Relaxed crystal structures

Ag2SeF6 (P42/mnm), relaxed in r2SCAN+rVV10:
{"group": "P4_2/mnm", "cell": {"a": 5.196, "c": 10.436}, "sites": [["Ag", "4e", 0, 0, 0.3376], ["Se", "2a", 0, 0, 0], ["F", "4f", 0.2639, 0.2639, 0], ["F", "8j", 0.3199, 0.3199, 0.3625]]}

Ag2TeF6 (P42/mnm), relaxed in r2SCAN+rVV10:
{"group": "P4_2/mnm", "cell": {"a": 5.256, "c": 10.928}, "sites": [["Ag", "4e", 0, 0, 0.3334], ["Te", "2a", 0, 0, 0], ["F", "4f", 0.2792, 0.2792, 0], ["F", "8j", 0.3157, 0.3157, 0.3565]]}

Li2PtF6 (P42/mnm), relaxed in r2SCAN+rVV10:
{"group": "P4_2/mnm", "cell": {"a": 4.591, "c": 9.064}, "sites": [["Li", "4e", 0, 0, 0.3364], ["Pt", "2a", 0, 0, 0], ["F", "4f", 0.2989, 0.2989, 0], ["F", "8j", 0.3054, 0.3054, 0.3369]]}

Li2GeF6 (P42/mnm), relaxed in r2SCAN+rVV10:
{"group": "P4_2/mnm", "cell": {"a": 4.531, "c": 8.704}, "sites": [["Li", "4e", 0, 0, 0.3382], ["Ge", "2a", 0, 0, 0], ["F", "4f", 0.2817, 0.2817, 0], ["F", "8j", 0.3087, 0.3087, 0.3484]]}

Li2TiF6 (P42/mnm), relaxed in r2SCAN+rVV10:
{"group": "P4_2/mnm", "cell": {"a": 4.596, "c": 8.823}, "sites": [["Li", "4e", 0, 0, 0.3381], ["Ti", "2a", 0, 0, 0], ["F", "4f", 0.2886, 0.2886, 0], ["F", "8j", 0.3047, 0.3047, 0.3442]]}
